Relaxed structures: I23 Bi12GeO20(110) on P-4m2 AlInAs2(112) [zincblende (110)]

2 cells of Bi12GeO20(110) on 3 of AlInAs2(112), with [001] along [20-1]; the film is strained by +0.7% and +0.3% in the plane and −0.1% along its normal. The learned potential PET-MAD placed the film on the substrate, for up to three pairs of terminations. DFT then relaxed up to 6 Å on each side of the interface, with the rest of the substrate held and the rest of the film rigid, and the same atoms of each slab alone.

The strained slab of I23 Bi12GeO20(110) alone (72 Bi, 6 Ge and 120 O atoms), relaxed in r2SCAN+rVV10:
198
Lattice="5.8546 8.3105 0 -11.7091 8.3105 0 0 0 34.56" pbc="T T F"
Bi -3.315 4.514 6.838
Bi -6.241 12.823 6.837
O -2.736 6.71 7.119
O -5.664 15.02 7.119
O -5.095 5.344 7.429
O 3.688 5.344 7.429
O 0.454 4.435 7.513
O -2.474 12.745 7.514
O -5.181 8.655 7.663
O 3.601 8.655 7.663
Bi -0.684 6.306 7.959
Bi -7.259 9.116 8.009
Bi 1.523 9.116 8.009
Bi -3.611 14.617 7.959
O -3.789 2.799 8.168
O -6.716 11.11 8.168
O -2.044 4.77 8.611
Bi -4.337 7.087 8.642
Bi 4.445 7.087 8.642
O -4.971 13.08 8.61
Bi 2.081 4.148 8.75
O -9.496 9.786 8.764
O -0.714 9.786 8.764
Bi -0.847 12.459 8.75
Bi -1.212 2.699 9.096
Bi -4.14 11.008 9.096
O -6.813 6.296 9.283
O 1.969 6.297 9.284
O -9.692 7.203 10.032
O -0.91 7.202 10.031
O -0.244 0.644 10.124
Ge -10.19 8.943 10.118
O -6.866 8.924 10.103
Ge -1.408 8.943 10.118
O 1.916 8.924 10.103
O -3.171 8.954 10.124
O 0.326 3.801 10.191
O -2.602 12.111 10.191
O -2.207 2.972 10.959
O -5.134 11.283 10.959
Bi -7.219 6.947 11.205
Bi 1.563 6.947 11.205
Bi -7.246 10.766 11.271
Bi 1.536 10.766 11.271
Bi -2.407 5.546 11.503
Bi -5.334 13.856 11.503
O -9.625 9.633 11.638
O -0.844 9.633 11.638
O -5.127 6.944 11.793
O 3.655 6.944 11.793
O -6.579 4.67 12.018
O 2.203 4.67 12.018
Bi 0.532 3.441 12.31
Bi -2.396 11.752 12.31
Bi -4.248 8.69 12.527
Bi 4.534 8.69 12.527
O -0.688 5.262 12.656
O -3.615 13.573 12.656
O -3.623 4.356 12.882
O -2.601 7.263 12.931
O -6.723 9.49 12.85
O 2.059 9.49 12.85
O -6.55 12.666 12.882
O -5.528 15.573 12.931
Bi -9.492 8.184 13.661
Bi -0.71 8.184 13.661
Bi -5.306 5.203 13.755
Bi 3.476 5.203 13.755
O -10.854 9.484 14.535
O -2.072 9.484 14.535
O -8.46 11.421 14.482
O 0.322 11.421 14.482
O -4.996 8.264 14.569
O 3.786 8.264 14.569
O 0.726 4.256 14.753
O -2.201 12.567 14.753
Bi -6.567 10.343 14.889
Bi 2.215 10.343 14.889
Bi -1.393 4.811 15.106
Bi -4.32 13.121 15.106
O -0.839 6.802 15.423
O -3.767 15.112 15.423
O -7.912 8.914 15.598
O 0.87 8.914 15.598
O -3.786 5.574 15.837
O -6.713 13.885 15.837
Bi 1.59 2.761 15.929
Bi -1.337 11.071 15.929
Bi -3.64 8.198 16.147
Bi 5.142 8.198 16.147
Bi -7.203 6.929 16.238
Bi 1.579 6.928 16.238
O -0.857 2.08 16.433
O -3.784 10.391 16.433
O -3.834 3.062 17.282
O -6.149 4.697 17.272
Ge -4.384 4.74 17.281
O -0.959 4.735 17.281
O 2.633 4.697 17.272
O -5.529 7.982 17.282
O 3.253 7.982 17.282
O -6.761 11.372 17.282
O -3.887 13.045 17.281
Ge -7.311 13.051 17.281
O -8.056 7.196 18.127
O 0.725 7.195 18.127
Bi -1.394 2.797 18.32
Bi -4.322 11.108 18.32
Bi -1.386 6.589 18.416
Bi -4.313 14.899 18.416
Bi -8.243 9.736 18.633
Bi 0.539 9.736 18.633
O -3.808 5.575 18.734
O -6.735 13.886 18.734
O 0.713 2.785 18.966
O -2.214 11.095 18.966
O -3.627 8.779 19.14
O 5.155 8.779 19.14
Bi -5.323 7.597 19.455
Bi 3.459 7.597 19.455
Bi 1.606 4.535 19.673
Bi -1.321 12.845 19.673
O -6.543 9.418 19.802
O 2.239 9.418 19.802
O -0.868 5.335 19.996
O -9.477 8.511 20.028
O -0.696 8.511 20.028
O -3.796 13.645 19.996
O -8.455 11.418 20.077
O 0.327 11.418 20.077
Bi -3.637 4.028 20.806
Bi -6.564 12.339 20.806
Bi 0.549 1.048 20.901
Bi -2.379 9.359 20.901
O -2.606 7.266 21.628
O -5.533 15.576 21.628
O 0.859 4.109 21.715
O -5 5.329 21.681
O -2.069 12.42 21.715
O -7.927 13.639 21.681
O -5.128 8.412 21.899
O 3.654 8.412 21.899
Bi -0.712 6.188 22.035
Bi -3.64 14.498 22.035
Bi -7.247 8.966 22.252
Bi 1.535 8.966 22.252
O -3.722 2.644 22.539
O -6.649 10.954 22.539
O -2.062 4.771 22.771
O -4.989 13.082 22.771
O -9.743 9.738 22.931
O -0.961 9.738 22.931
Bi -4.29 6.881 23.061
Bi 4.492 6.881 23.061
Bi 2.236 4.038 23.3
Bi -0.691 12.348 23.3
Bi -1.366 2.793 23.357
Bi -4.294 11.103 23.357
O -6.771 6.208 23.6
O 2.011 6.208 23.6
O -9.6 7.307 24.417
O -0.818 7.307 24.417
O -6.835 8.883 24.376
O 1.946 8.883 24.376
Ge -10.208 8.961 24.443
Ge -1.426 8.961 24.443
O -0.301 0.527 24.528
O 0.378 3.782 24.463
O -3.229 8.837 24.528
O -2.55 12.093 24.463
O -2.115 2.963 25.282
O -5.042 11.274 25.282
Bi -7.363 7.057 25.462
Bi 1.419 7.057 25.462
O -9.656 9.882 25.807
O -0.874 9.882 25.807
Bi -7.102 10.657 25.827
Bi 1.68 10.657 25.827
Bi -2.193 5.556 25.918
Bi -5.12 13.867 25.918
O -5.147 6.963 25.974
O 3.635 6.963 25.974
O -6.389 4.644 26.398
O 2.393 4.644 26.398
Bi 0.687 3.471 26.564
Bi -4.138 8.761 26.617
Bi 4.644 8.76 26.617
Bi -2.241 11.782 26.564
O -0.434 5.277 26.907
O -3.361 13.587 26.907
O -3.567 4.278 27.126
O -6.268 9.233 27.072
O 2.514 9.233 27.072
O -6.494 12.589 27.126
O -3.076 6.96 27.435
O -6.003 15.27 27.435
Bi -4.952 5.671 27.739
Bi 3.83 5.671 27.739
